Relaxed point defects in LuZnAsO (R-3m)

Each is one defect in a periodic cell, named by the atoms that it adds and removes. Nearby atoms may have rearranged, and its site needn't be the most stable one. Unless it was free, the lattice is the bulk crystal's, which may come from another functional.

Lu in place of one As atom (As13Lu15O14Zn14, charge -2), loosely relaxed in r2SCAN+rVV10:
56
Lattice="-9.6986 -3.3597 0 -7.7589 6.7194 0 -1.9397 -1.1199 -10.1194" pbc="T T T"
O -11.671 0.504 -9.47
O -15.482 -0.088 -9.265
O -7.619 0.054 -9.273
O -13.634 3.345 -9.278
O -9.684 3.306 -9.341
O -10.122 -3.601 -9.164
O -3.542 -0.194 -9.152
Lu -11.494 -1.506 -9.106
Lu -9.584 1.089 -8.862
Lu -7.944 -2.116 -8.762
Lu -17.431 0.929 -8.792
Lu -13.659 1.22 -8.782
Lu -11.677 4.31 -8.753
Lu -5.731 1.09 -8.712
Lu -11.612 -3.601 -7.519
As -13.408 -1.426 -6.844
As -5.975 -1.201 -6.837
As -15.498 2.07 -6.769
As -11.505 2.226 -6.793
As -7.88 2.208 -6.753
As -9.825 -1.415 -6.722
Zn -9.671 4.092 -6.418
Zn -5.739 3.101 -5.987
Zn -7.917 -0.084 -5.934
Zn -11.667 0.001 -5.936
Zn -13.552 3.258 -5.949
Zn -3.894 -0.656 -5.78
Zn -17.453 2.869 -5.636
Zn -13.536 -1.193 -4.266
Zn -11.55 2.314 -4.285
Zn -9.699 5.716 -4.322
Zn -9.738 -1.181 -4.165
Zn -5.882 -1.09 -4.188
Zn -7.845 2.313 -4.244
Zn -15.469 2.194 -4.089
As -11.649 0.045 -3.371
As -5.792 3.285 -3.365
As -7.8 0.039 -3.345
As -13.556 3.384 -3.349
As -9.7 3.506 -3.325
As -3.911 0.013 -3.216
As -9.63 -3.332 -3.122
Lu -9.633 1.345 -1.55
Lu -13.547 1.071 -1.356
Lu -7.746 4.514 -1.373
Lu -5.867 1.038 -1.327
Lu -1.894 1.062 -1.261
Lu -11.665 4.471 -1.346
Lu -7.833 -2.128 -1.22
O -9.855 -0.908 -0.962
O -11.752 2.261 -0.873
O -7.619 2.338 -0.93
O -5.84 -1.238 -0.796
O -15.425 2.176 -0.833
O -3.719 2.181 -0.757
O -9.733 5.553 -0.799

Lu in place of one As atom (As13Lu15O14Zn14, charge -4), loosely relaxed in r2SCAN+rVV10:
56
Lattice="-9.6986 -3.3597 0 -7.7589 6.7194 0 -1.9397 -1.1199 -10.1194" pbc="T T T"
O -9.562 -3.184 -9.358
O -4.098 0.349 -9.39
O -11.673 -0.06 -9.25
O -15.389 0.058 -9.277
O -13.806 3.425 -9.322
O -7.765 0.01 -9.239
O -8.907 3.065 -9.234
Lu -4.461 -1.74 -8.868
Lu -17.064 1.391 -8.899
Lu -11.654 -2.463 -8.766
Lu -9.681 1.015 -8.762
Lu -13.509 1.125 -8.763
Lu -5.975 1.305 -8.759
Lu -7.802 -2.13 -8.738
Lu -9.755 4.287 -7.454
As -11.643 2.603 -7.372
As -9.877 -1.182 -6.714
As -13.4 -1.062 -6.676
As -5.955 -0.818 -6.706
As -15.393 2.327 -6.748
As -7.797 2.494 -6.647
Zn -3.434 -0.275 -6.388
Zn -10.124 -3.768 -6.332
Zn -13.461 3.563 -6
Zn -8.007 0.116 -5.892
Zn -15.389 0.038 -5.822
Zn -11.549 0.428 -5.816
Zn -9.975 2.511 -5.449
Zn -9.787 5.255 -4.587
Zn -9.757 -1.29 -4.198
Zn -5.731 -0.949 -4.205
Zn -3.868 2.178 -4.179
Zn -15.566 2.314 -4.221
Zn -7.738 2.313 -4.05
Zn -11.559 2.096 -3.809
As -13.523 3.408 -3.471
As -9.79 -3.495 -3.288
As -7.812 -0.013 -3.344
As -3.754 -0.022 -3.288
As -5.784 3.433 -3.248
As -11.63 -0.136 -3.094
As -9.602 3.397 -2.944
Lu -7.749 -2.161 -1.428
Lu -13.523 1.123 -1.384
Lu -1.839 1.111 -1.385
Lu -5.836 1.162 -1.367
Lu -11.69 4.528 -1.379
Lu -9.698 1.102 -1.276
Lu -7.756 4.709 -1.051
O -5.847 -1.019 -0.881
O -15.276 2.413 -0.912
O -9.642 -1.156 -0.827
O -7.765 2.106 -0.768
O -11.651 2.281 -0.798
O -4.135 2.395 -0.792
O -9.841 5.652 -0.784

Lu in place of one As atom (As13Lu15O14Zn14, charge +1, atomic moments summing to 0.5 μB), loosely relaxed in r2SCAN+rVV10:
56
Lattice="-9.6986 -3.3597 0 -7.7589 6.7194 0 -1.9397 -1.1199 -10.1194" pbc="T T T"
O -13.97 3.141 -9.463
O -9.637 -3.311 -9.397
O -15.451 -0.059 -9.298
O -11.563 0.043 -9.302
O -7.761 0.065 -9.252
O -3.451 -0.272 -9.134
O -9.693 3.914 -9.138
Lu -12.213 4.141 -9.08
Lu -17.224 1.219 -8.861
Lu -7.829 -2.173 -8.844
Lu -11.459 -2.116 -8.844
Lu -13.574 1.022 -8.818
Lu -5.842 1.114 -8.712
Lu -9.713 1.154 -8.708
Lu -10.328 5.218 -7.483
As -13.401 -1.179 -6.819
As -9.611 -1.149 -6.777
As -5.598 -1.058 -6.813
As -15.496 2.248 -6.782
As -11.527 2.444 -6.806
As -7.784 2.406 -6.813
Zn -10.076 -3.611 -6.443
Zn -15.398 -0.031 -5.93
Zn -11.523 0.11 -5.922
Zn -7.674 0.065 -5.945
Zn -13.593 3.406 -5.932
Zn -3.829 0.125 -5.58
Zn -9.609 3.333 -5.557
Zn -9.727 5.599 -4.47
Zn -15.671 2.263 -4.27
Zn -9.672 -1.241 -4.23
Zn -13.555 -1.07 -4.125
Zn -5.784 -1.096 -4.142
Zn -11.614 2.248 -4.133
Zn -7.729 2.249 -4.125
As -11.568 -0.011 -3.36
As -7.767 0.006 -3.369
As -13.646 3.322 -3.392
As -9.797 -3.411 -3.281
As -5.808 3.397 -3.318
As -3.843 0.032 -3.195
As -9.668 3.419 -3.181
Lu -11.828 4.402 -1.553
Lu -7.774 -2.218 -1.459
Lu -13.516 1.039 -1.39
Lu -9.66 1.182 -1.375
Lu -1.844 1.054 -1.253
Lu -5.795 1.187 -1.328
Lu -7.748 4.6 -1.242
O -9.892 5.504 -0.951
O -9.672 -1.048 -0.873
O -5.899 -1.016 -0.91
O -11.631 2.119 -0.884
O -15.408 2.221 -0.876
O -3.741 2.187 -0.738
O -7.672 2.397 -0.748

Lu in place of one As atom (As13Lu15O14Zn14, charge +3, atomic moments summing to 0.6 μB), loosely relaxed in r2SCAN+rVV10:
56
Lattice="-9.6986 -3.3597 0 -7.7589 6.7194 0 -1.9397 -1.1199 -10.1194" pbc="T T T"
O -13.904 3.189 -9.407
O -9.718 -3.357 -9.317
O -15.452 -0.046 -9.314
O -11.582 0.104 -9.298
O -7.768 0.03 -9.243
O -3.36 -0.329 -9.12
O -9.706 3.826 -9.127
Lu -12.142 4.21 -9.02
Lu -17.205 1.161 -8.87
Lu -7.863 -2.227 -8.799
Lu -11.493 -2.047 -8.843
Lu -13.591 1.039 -8.81
Lu -9.666 1.126 -8.699
Lu -5.909 1.171 -8.686
Lu -10.212 5.226 -7.468
As -5.608 -1.047 -6.851
As -13.429 -1.158 -6.83
As -9.648 -1.162 -6.76
As -15.538 2.227 -6.766
As -11.567 2.442 -6.831
As -7.79 2.388 -6.801
Zn -9.986 -3.552 -6.095
Zn -7.693 0.047 -5.917
Zn -11.553 0.112 -5.908
Zn -5.718 3.32 -5.886
Zn -13.629 3.422 -5.926
Zn -3.849 0.15 -5.616
Zn -9.635 3.238 -5.573
Zn -9.728 5.59 -4.442
Zn -9.665 -1.205 -4.199
Zn -15.629 2.239 -4.222
Zn -13.548 -1.068 -4.121
Zn -5.775 -1.087 -4.122
Zn -7.724 2.249 -4.095
Zn -11.64 2.251 -4.09
As -11.57 -0.005 -3.352
As -7.753 0.006 -3.36
As -13.644 3.347 -3.395
As -9.781 -3.399 -3.294
As -5.799 3.377 -3.29
As -3.82 0.026 -3.227
As -9.675 3.438 -3.218
Lu -11.822 4.413 -1.508
Lu -7.786 -2.22 -1.416
Lu -13.501 1.044 -1.406
Lu -9.661 1.201 -1.379
Lu -1.83 1.065 -1.252
Lu -5.802 1.16 -1.314
Lu -7.722 4.592 -1.27
O -5.908 -1.052 -0.865
O -9.672 -1.013 -0.863
O -15.407 2.226 -0.877
O -11.627 2.17 -0.876
O -9.88 5.497 -0.923
O -3.725 2.136 -0.704
O -7.7 2.405 -0.739

Lu in place of one As atom (As13Lu15O14Zn14, charge -1, atomic moments summing to 0.5 μB), loosely relaxed in r2SCAN+rVV10:
56
Lattice="-9.6986 -3.3597 0 -7.7589 6.7194 0 -1.9397 -1.1199 -10.1194" pbc="T T T"
O -11.67 0.485 -9.469
O -9.69 3.291 -9.362
O -15.482 -0.08 -9.271
O -7.668 0.026 -9.267
O -13.665 3.369 -9.284
O -10.069 -3.574 -9.175
O -3.502 -0.169 -9.164
Lu -11.536 -1.517 -9.075
Lu -17.43 0.93 -8.793
Lu -9.601 1.129 -8.835
Lu -13.66 1.224 -8.78
Lu -11.671 4.33 -8.758
Lu -7.867 -2.182 -8.727
Lu -5.784 1.097 -8.696
Lu -11.591 -3.604 -7.521
As -13.415 -1.429 -6.843
As -5.966 -1.178 -6.83
As -15.489 2.068 -6.763
As -11.52 2.237 -6.789
As -7.883 2.218 -6.754
As -9.816 -1.406 -6.74
Zn -9.677 4.091 -6.429
Zn -5.744 3.102 -5.982
Zn -7.917 -0.07 -5.918
Zn -11.666 0.002 -5.939
Zn -13.557 3.278 -5.942
Zn -3.88 -0.648 -5.786
Zn -17.443 2.884 -5.648
Zn -13.544 -1.186 -4.257
Zn -11.556 2.297 -4.278
Zn -9.692 5.703 -4.336
Zn -9.728 -1.182 -4.164
Zn -5.871 -1.082 -4.173
Zn -7.853 2.308 -4.237
Zn -15.465 2.198 -4.092
As -11.648 0.029 -3.362
As -5.796 3.29 -3.361
As -7.798 0.04 -3.348
As -13.554 3.385 -3.34
As -9.712 3.506 -3.33
As -3.893 0.014 -3.227
As -9.644 -3.348 -3.139
Lu -9.689 1.356 -1.567
Lu -13.546 1.071 -1.361
Lu -11.674 4.493 -1.36
Lu -7.759 4.478 -1.396
Lu -7.821 -2.235 -1.253
Lu -5.811 1.071 -1.331
Lu -1.869 1.07 -1.262
O -9.758 -0.906 -0.956
O -11.749 2.274 -0.873
O -7.64 2.258 -0.914
O -5.918 -1.182 -0.774
O -15.434 2.175 -0.84
O -9.742 5.561 -0.803
O -3.733 2.166 -0.745

Lu in place of one As atom (As13Lu15O14Zn14, charge -3, atomic moments summing to 0.5 μB), loosely relaxed in r2SCAN+rVV10:
56
Lattice="-9.6986 -3.3597 0 -7.7589 6.7194 0 -1.9397 -1.1199 -10.1194" pbc="T T T"
O -11.627 0.57 -9.463
O -15.565 -0.07 -9.271
O -7.595 0.027 -9.256
O -13.606 3.315 -9.267
O -9.695 3.304 -9.341
O -10.16 -3.578 -9.157
Lu -11.578 -1.492 -9.112
O -3.569 -0.193 -9.13
Lu -9.566 1.08 -8.868
Lu -17.466 0.952 -8.801
Lu -13.666 1.119 -8.814
Lu -11.681 4.291 -8.758
Lu -7.907 -2.135 -8.748
Lu -5.67 1.131 -8.742
Lu -11.662 -3.576 -7.511
As -13.406 -1.426 -6.799
As -9.847 -1.416 -6.761
As -5.962 -1.174 -6.837
As -15.483 2.095 -6.81
As -11.479 2.229 -6.765
As -7.898 2.225 -6.75
Zn -9.684 4.104 -6.425
Zn -5.745 3.128 -6.004
Zn -13.54 3.27 -5.959
Zn -7.921 -0.078 -5.949
Zn -11.653 0.007 -5.922
Zn -3.903 -0.661 -5.722
Zn -17.461 2.855 -5.681
Zn -11.541 2.314 -4.272
Zn -7.844 2.313 -4.253
Zn -9.693 5.692 -4.311
Zn -13.522 -1.216 -4.241
Zn -9.74 -1.181 -4.183
Zn -5.888 -1.108 -4.167
Zn -15.472 2.194 -4.128
As -5.785 3.286 -3.388
As -11.638 0.045 -3.347
As -7.804 0.039 -3.349
As -13.558 3.368 -3.348
As -9.691 3.491 -3.295
As -9.625 -3.329 -3.151
As -3.911 -0.006 -3.185
Lu -9.599 1.334 -1.528
Lu -13.544 1.06 -1.35
Lu -7.743 4.527 -1.376
Lu -5.866 1.025 -1.308
Lu -11.649 4.468 -1.318
Lu -7.843 -2.118 -1.221
Lu -1.892 1.109 -1.246
O -9.796 -0.98 -0.989
O -11.775 2.282 -0.89
O -7.567 2.368 -0.937
O -5.829 -1.275 -0.778
O -15.449 2.183 -0.844
O -3.785 2.164 -0.796
O -9.716 5.575 -0.801

Lu in place of one As atom (As13Lu15O14Zn14, charge -5, atomic moments summing to 0.6 μB), loosely relaxed in r2SCAN+rVV10:
56
Lattice="-9.6986 -3.3597 0 -7.7589 6.7194 0 -1.9397 -1.1199 -10.1194" pbc="T T T"
O -9.526 -3.163 -9.354
O -4.042 0.379 -9.355
O -11.678 -0.099 -9.253
O -15.418 0.02 -9.277
O -13.884 3.3 -9.342
O -7.821 0.067 -9.233
O -8.958 3.094 -9.244
Lu -4.474 -1.732 -8.857
Lu -17.063 1.412 -8.892
Lu -11.628 -2.462 -8.761
Lu -7.737 -2.087 -8.77
Lu -9.718 1.025 -8.774
Lu -13.527 1.096 -8.781
Lu -5.976 1.24 -8.77
As -11.679 2.575 -7.453
Lu -9.777 4.306 -7.457
As -9.875 -1.176 -6.713
As -13.4 -1.048 -6.655
As -5.956 -0.815 -6.678
As -15.398 2.336 -6.728
As -7.803 2.504 -6.654
Zn -3.439 -0.253 -6.378
Zn -10.128 -3.771 -6.302
Zn -13.433 3.547 -6.014
Zn -8.012 0.131 -5.898
Zn -11.539 0.472 -5.854
Zn -15.397 0.045 -5.821
Zn -10.01 2.541 -5.491
Zn -9.806 5.196 -4.599
Zn -9.76 -1.276 -4.202
Zn -5.734 -0.963 -4.193
Zn -3.861 2.185 -4.171
Zn -15.562 2.316 -4.205
Zn -7.759 2.326 -4.059
Zn -11.5 2.116 -3.793
As -13.5 3.397 -3.465
As -9.789 -3.471 -3.281
As -7.811 -0.004 -3.349
As -3.742 -0.031 -3.297
As -5.787 3.426 -3.232
As -11.626 -0.13 -3.1
As -9.565 3.417 -2.877
Lu -7.742 -2.153 -1.422
Lu -13.518 1.116 -1.377
Lu -1.887 1.131 -1.356
Lu -5.826 1.16 -1.358
Lu -11.678 4.536 -1.36
Lu -9.697 1.084 -1.279
Lu -7.75 4.736 -1.072
O -5.854 -1.004 -0.908
O -15.252 2.428 -0.906
O -9.638 -1.17 -0.827
O -7.771 2.068 -0.775
O -11.649 2.229 -0.813
O -4.088 2.366 -0.813
O -9.807 5.654 -0.754

Lu in place of one Zn atom (As14Lu15O14Zn13, charge +1), loosely relaxed in r2SCAN+rVV10:
56
Lattice="-9.6986 -3.3597 0 -7.7589 6.7194 0 -1.9397 -1.1199 -10.1194" pbc="T T T"
O -15.519 0.009 -9.267
O -11.642 -0.013 -9.259
O -7.767 0.005 -9.258
O -3.873 -0.015 -9.265
O -13.566 3.367 -9.269
O -9.701 3.384 -9.261
O -9.706 -3.362 -9.249
Lu -11.643 4.471 -8.79
Lu -11.639 -2.241 -8.747
Lu -7.759 -2.235 -8.735
Lu -17.444 1.116 -8.744
Lu -13.577 1.112 -8.744
Lu -9.706 1.114 -8.734
Lu -5.827 1.121 -8.741
As -13.583 -1.108 -6.806
As -9.704 -1.113 -6.801
As -5.823 -1.133 -6.813
As -15.498 2.237 -6.801
As -11.644 2.229 -6.808
As -7.738 2.231 -6.809
As -9.703 5.588 -6.735
Zn -9.629 -3.324 -5.912
Zn -11.644 -0.004 -5.898
Zn -7.755 -0.003 -5.909
Zn -3.949 0.046 -5.914
Zn -9.688 3.272 -5.909
Zn -13.559 3.365 -5.903
Zn -5.821 3.371 -5.898
Zn -5.882 -1.154 -4.228
Zn -13.587 -1.069 -4.221
Zn -9.723 -1.065 -4.223
Zn -15.459 2.221 -4.225
Zn -11.668 2.207 -4.224
Zn -7.692 2.215 -4.228
Lu -9.715 5.603 -4.095
As -11.66 -0.007 -3.283
As -7.776 0.001 -3.299
As -13.551 3.363 -3.29
As -5.819 3.384 -3.282
As -9.552 -3.28 -3.23
As -4.046 0.088 -3.235
As -9.68 3.183 -3.234
Lu -7.734 -2.229 -1.313
Lu -13.57 1.12 -1.328
Lu -9.703 1.09 -1.317
Lu -5.852 1.137 -1.313
Lu -1.95 1.165 -1.316
Lu -11.675 4.458 -1.312
Lu -7.717 4.466 -1.31
O -9.703 5.593 -0.878
O -9.702 -1.131 -0.801
O -5.816 -1.127 -0.793
O -15.501 2.234 -0.798
O -11.642 2.236 -0.8
O -7.765 2.25 -0.792
O -3.88 2.244 -0.795

Zn in place of one O atom (As14Lu14O13Zn15, charge +2), loosely relaxed in r2SCAN+rVV10:
56
Lattice="-9.6986 -3.3597 0 -7.7589 6.7194 0 -1.9397 -1.1199 -10.1194" pbc="T T T"
O -3.867 -0.017 -9.324
O -13.587 3.366 -9.317
O -9.72 3.376 -9.327
O -9.746 -3.369 -9.246
O -15.503 -0.006 -9.227
O -7.723 -0.032 -9.236
O -11.621 0.063 -9.238
Lu -11.66 4.472 -8.842
Lu -11.628 -2.218 -8.712
Lu -7.781 -2.241 -8.701
Lu -17.435 1.121 -8.718
Lu -13.569 1.106 -8.711
Lu -9.686 1.113 -8.703
Lu -5.825 1.109 -8.714
As -9.72 5.579 -6.868
As -13.548 -1.14 -6.775
As -9.694 -1.123 -6.764
As -5.806 -1.129 -6.793
As -15.546 2.222 -6.765
As -7.768 2.232 -6.772
As -11.643 2.281 -6.796
Zn -9.722 -3.352 -5.919
Zn -11.62 0.048 -5.937
Zn -7.74 -0.006 -5.884
Zn -3.887 -0.011 -5.908
Zn -5.801 3.328 -5.936
Zn -13.613 3.361 -5.932
Zn -9.688 3.353 -5.897
Zn -9.704 5.591 -4.453
Zn -13.442 -1.13 -4.211
Zn -9.702 -1.109 -4.179
Zn -5.817 -1.117 -4.19
Zn -15.591 2.146 -4.199
Zn -7.745 2.244 -4.185
Zn -11.686 2.365 -4.219
As -7.755 0.012 -3.295
As -11.593 0.133 -3.323
As -5.729 3.269 -3.33
As -13.695 3.352 -3.333
As -9.738 -3.37 -3.247
As -3.835 -0.016 -3.247
As -9.695 3.407 -3.234
Zn -9.711 5.584 -1.948
Lu -7.823 -2.219 -1.306
Lu -11.633 -1.868 -1.346
Lu -13.567 1.116 -1.303
Lu -5.792 1.06 -1.299
Lu -9.643 1.177 -1.299
Lu -11.981 4.284 -1.337
Lu -7.421 4.301 -1.338
O -5.923 -1.153 -0.776
O -9.675 -1.009 -0.782
O -15.432 2.238 -0.788
O -11.665 2.174 -0.785
O -7.668 2.177 -0.778
O -3.908 2.292 -0.788

Zn in place of one O atom (As14Lu14O13Zn15, charge -2), loosely relaxed in r2SCAN+rVV10:
56
Lattice="-9.6986 -3.3597 0 -7.7589 6.7194 0 -1.9397 -1.1199 -10.1194" pbc="T T T"
O -8.719 2.819 -9.359
O -9.787 -3.308 -9.293
O -7.711 -0.087 -9.303
O -15.431 0.029 -9.288
O -11.668 -0.046 -9.303
O -4.041 0.185 -9.286
O -13.837 3.367 -9.275
Lu -11.725 -2.248 -8.79
Lu -7.906 -2.234 -8.768
Lu -9.695 1.012 -8.799
Lu -17.316 1.159 -8.778
Lu -13.528 1.157 -8.79
Lu -5.956 1.217 -8.784
Lu -11.95 4.639 -8.796
As -11.584 2.336 -7.032
As -9.737 5.552 -6.928
As -13.586 -1.082 -6.841
As -9.763 -1.109 -6.833
As -5.916 -1.066 -6.829
As -15.526 2.267 -6.792
As -7.768 2.244 -6.658
Zn -3.916 0.014 -5.978
Zn -11.669 0.136 -6.005
Zn -13.53 3.379 -6.001
Zn -9.751 -3.341 -5.909
Zn -9.712 3.366 -5.853
Zn -5.811 3.379 -5.909
Zn -7.849 0.001 -5.849
Zn -13.495 -1.15 -4.293
Zn -11.542 2.377 -4.27
Zn -9.761 5.567 -4.349
Zn -9.727 -1.206 -4.214
Zn -5.849 -1.06 -4.226
Zn -15.618 2.228 -4.196
Zn -7.798 2.283 -4.118
As -13.614 3.365 -3.462
As -3.865 -0.007 -3.375
As -11.608 0.101 -3.42
As -5.714 3.314 -3.365
As -9.812 -3.414 -3.266
As -7.817 -0.011 -3.319
As -9.682 3.507 -3.093
Lu -7.904 -2.237 -1.355
Lu -11.704 -1.98 -1.351
Lu -5.778 1.01 -1.376
Lu -13.511 1.132 -1.385
Lu -9.687 1.175 -1.358
Lu -11.926 4.366 -1.329
Lu -7.221 4.183 -1.237
Zn -9.462 5.42 -1.162
O -5.988 -1.153 -0.865
O -9.765 -1.042 -0.854
O -7.689 1.978 -0.871
O -11.677 2.209 -0.852
O -3.984 2.317 -0.861
O -15.272 2.358 -0.873

Zn in place of one O atom (As14Lu14O13Zn15, charge -4), loosely relaxed in r2SCAN+rVV10:
56
Lattice="-9.6986 -3.3597 0 -7.7589 6.7194 0 -1.9397 -1.1199 -10.1194" pbc="T T T"
O -8.177 2.511 -9.474
O -9.817 -3.284 -9.301
O -7.714 -0.162 -9.337
O -11.693 0.049 -9.332
O -15.329 0.062 -9.315
O -13.766 3.432 -9.291
O -4.139 0.302 -9.183
Lu -7.91 -2.275 -8.803
Lu -11.753 -2.183 -8.767
Lu -9.677 1.036 -8.826
Lu -17.362 1.156 -8.799
Lu -13.534 1.222 -8.831
Lu -6.135 1.331 -8.82
Lu -12.045 4.786 -8.526
As -9.775 -1.07 -6.977
As -11.631 2.304 -7.005
As -15.534 2.269 -6.94
As -9.723 5.622 -6.92
As -13.628 -1.074 -6.79
As -6.012 -1.012 -6.666
As -7.82 2.237 -6.619
Zn -9.67 -3.268 -5.969
Zn -15.558 0.1 -5.957
Zn -11.65 0.062 -6
Zn -13.6 3.359 -5.976
Zn -3.922 0.025 -5.915
Zn -9.773 3.415 -5.909
Zn -8.002 -0.005 -5.762
Zn -11.57 2.181 -4.34
Zn -9.548 5.728 -4.342
Zn -13.527 -1.088 -4.223
Zn -9.608 -1.732 -4.06
Zn -5.81 -1.105 -4.107
Zn -7.774 2.264 -4.081
Zn -15.913 2.655 -4.126
As -13.61 3.27 -3.468
As -5.743 3.503 -3.474
As -11.454 -0.095 -3.442
As -9.784 3.454 -3.359
As -7.856 -0.081 -3.293
As -3.832 0.016 -3.328
As -17.791 2.978 -2.533
Lu -5.782 0.97 -1.402
Lu -13.457 1.159 -1.402
Lu -9.698 1.214 -1.388
Lu -11.763 4.476 -1.367
Lu -7.932 -2.246 -1.317
Lu -2.06 1.363 -1.218
Lu -7.093 4.105 -1.228
O -5.947 -1.198 -0.899
O -7.69 1.966 -0.904
O -11.633 2.289 -0.907
O -4.04 2.342 -0.906
O -9.806 -0.968 -0.801
O -15.159 2.385 -0.841
Zn -9.248 5.387 -0.711

Zn in place of one O atom (As14Lu14O13Zn15, charge +1, atomic moments summing to 0.6 μB), loosely relaxed in r2SCAN+rVV10:
56
Lattice="-9.6986 -3.3597 0 -7.7589 6.7194 0 -1.9397 -1.1199 -10.1194" pbc="T T T"
O -9.758 -3.368 -9.252
O -3.865 0.006 -9.322
O -13.608 3.349 -9.287
O -9.71 3.372 -9.325
O -15.508 -0.036 -9.236
O -11.598 0.046 -9.238
O -7.716 -0.005 -9.245
Lu -11.661 4.479 -8.87
Lu -11.624 -2.22 -8.718
Lu -7.808 -2.239 -8.704
Lu -17.434 1.12 -8.726
Lu -13.567 1.095 -8.711
Lu -9.681 1.123 -8.717
Lu -5.82 1.109 -8.731
As -13.545 -1.138 -6.773
As -9.682 -1.113 -6.789
As -5.794 -1.125 -6.801
As -15.531 2.219 -6.821
As -7.76 2.238 -6.774
As -11.626 2.283 -6.801
As -9.7 5.586 -6.845
Zn -9.685 -3.341 -5.912
Zn -11.61 0.047 -5.936
Zn -7.727 -0.002 -5.89
Zn -3.87 -0.013 -5.89
Zn -5.797 3.34 -5.935
Zn -13.607 3.359 -5.942
Zn -9.678 3.365 -5.877
Zn -9.695 5.598 -4.388
Zn -13.452 -1.133 -4.199
Zn -9.678 -1.126 -4.194
Zn -5.801 -1.12 -4.186
Zn -15.611 2.17 -4.238
Zn -7.762 2.251 -4.18
Zn -11.676 2.368 -4.211
As -13.706 3.34 -3.363
As -9.741 -3.371 -3.275
As -7.742 0.014 -3.308
As -11.58 0.122 -3.341
As -5.742 3.295 -3.342
As -3.836 -0.012 -3.232
As -9.703 3.412 -3.212
Zn -9.829 5.537 -1.793
Lu -11.605 -1.882 -1.355
Lu -7.448 4.341 -1.352
Lu -7.816 -2.233 -1.314
Lu -13.565 1.116 -1.31
Lu -5.791 1.077 -1.306
Lu -9.633 1.173 -1.302
Lu -12.073 4.223 -1.271
O -5.953 -1.104 -0.773
O -9.663 -1.011 -0.793
O -11.632 2.123 -0.775
O -15.44 2.232 -0.796
O -7.669 2.192 -0.791
O -3.903 2.288 -0.809

Zn in place of one O atom (As14Lu14O13Zn15, charge -1, atomic moments summing to 0.5 μB), loosely relaxed in r2SCAN+rVV10:
56
Lattice="-9.6986 -3.3597 0 -7.7589 6.7194 0 -1.9397 -1.1199 -10.1194" pbc="T T T"
O -9.784 -3.302 -9.287
O -7.726 -0.087 -9.298
O -15.432 0.038 -9.285
O -11.664 -0.015 -9.295
O -4.025 0.154 -9.302
O -8.77 2.845 -9.34
O -13.778 3.372 -9.301
Lu -11.713 -2.227 -8.782
Lu -7.874 -2.245 -8.764
Lu -9.658 0.996 -8.773
Lu -13.539 1.145 -8.783
Lu -17.317 1.162 -8.764
Lu -5.943 1.211 -8.779
Lu -11.946 4.654 -8.81
As -11.586 2.332 -6.983
As -13.59 -1.091 -6.853
As -9.758 5.558 -6.934
As -9.761 -1.133 -6.792
As -5.922 -1.07 -6.841
As -15.533 2.268 -6.771
As -7.763 2.236 -6.662
Zn -3.934 0.012 -5.978
Zn -11.673 0.117 -6.009
Zn -13.541 3.387 -5.998
Zn -9.774 -3.372 -5.905
Zn -9.691 3.379 -5.872
Zn -5.803 3.375 -5.914
Zn -7.848 -0.003 -5.841
Zn -9.766 5.574 -4.352
Zn -13.492 -1.155 -4.306
Zn -11.587 2.361 -4.275
Zn -9.736 -1.202 -4.184
Zn -5.853 -1.064 -4.236
Zn -15.624 2.216 -4.178
Zn -7.766 2.258 -4.128
As -13.631 3.369 -3.45
As -3.877 -0.008 -3.38
As -11.619 0.102 -3.415
As -5.704 3.305 -3.368
As -7.811 -0.022 -3.306
As -9.817 -3.428 -3.231
As -9.685 3.466 -3.174
Lu -7.887 -2.222 -1.351
Lu -11.73 -1.945 -1.368
Lu -5.792 1.017 -1.377
Lu -13.513 1.151 -1.38
Lu -9.687 1.166 -1.356
Lu -11.927 4.384 -1.364
Zn -9.446 5.452 -1.266
Lu -7.198 4.175 -1.239
O -5.97 -1.155 -0.857
O -7.706 2.008 -0.858
O -11.658 2.222 -0.852
O -3.984 2.326 -0.855
O -15.286 2.362 -0.858
O -9.763 -1.037 -0.845

Zn in place of one O atom (As14Lu14O13Zn15, charge -3, atomic moments summing to 0.6 μB), loosely relaxed in r2SCAN+rVV10:
56
Lattice="-9.6986 -3.3597 0 -7.7589 6.7194 0 -1.9397 -1.1199 -10.1194" pbc="T T T"
O -8.189 2.528 -9.472
O -9.829 -3.303 -9.292
O -7.709 -0.156 -9.333
O -15.319 0.06 -9.312
O -11.679 0.059 -9.319
O -13.777 3.431 -9.297
O -4.107 0.233 -9.221
Lu -7.924 -2.267 -8.781
Lu -11.748 -2.173 -8.755
Lu -9.658 1.029 -8.813
Lu -17.299 1.144 -8.776
Lu -13.519 1.226 -8.816
Lu -6.116 1.316 -8.817
Lu -12.03 4.753 -8.589
As -9.774 -1.073 -6.95
As -11.609 2.325 -6.978
As -15.519 2.276 -6.924
As -9.721 5.624 -6.917
As -13.626 -1.069 -6.808
As -5.994 -1.009 -6.7
As -7.817 2.249 -6.619
Zn -9.674 -3.281 -5.971
Zn -15.551 0.095 -5.961
Zn -11.661 0.078 -6.002
Zn -13.582 3.377 -5.983
Zn -3.921 0.029 -5.928
Zn -9.746 3.443 -5.885
Zn -7.984 0.004 -5.775
Zn -11.578 2.218 -4.314
Zn -9.553 5.743 -4.308
Zn -13.525 -1.093 -4.242
Zn -9.652 -1.706 -4.072
Zn -5.82 -1.095 -4.125
Zn -7.792 2.247 -4.08
Zn -15.915 2.563 -4.133
As -13.646 3.28 -3.473
As -5.751 3.468 -3.468
As -11.474 -0.07 -3.441
As -7.873 -0.101 -3.303
As -3.844 0.018 -3.344
As -9.77 3.48 -3.311
As -17.738 3.036 -2.512
Lu -5.78 0.973 -1.402
Lu -13.46 1.159 -1.401
Lu -9.691 1.21 -1.376
Lu -11.844 4.45 -1.374
Lu -7.914 -2.229 -1.308
Lu -2.063 1.377 -1.261
Lu -7.089 4.108 -1.226
O -5.963 -1.186 -0.883
O -7.681 1.971 -0.9
O -11.636 2.285 -0.903
O -4.033 2.341 -0.899
O -9.813 -0.963 -0.792
O -15.173 2.384 -0.828
Zn -9.322 5.318 -0.808
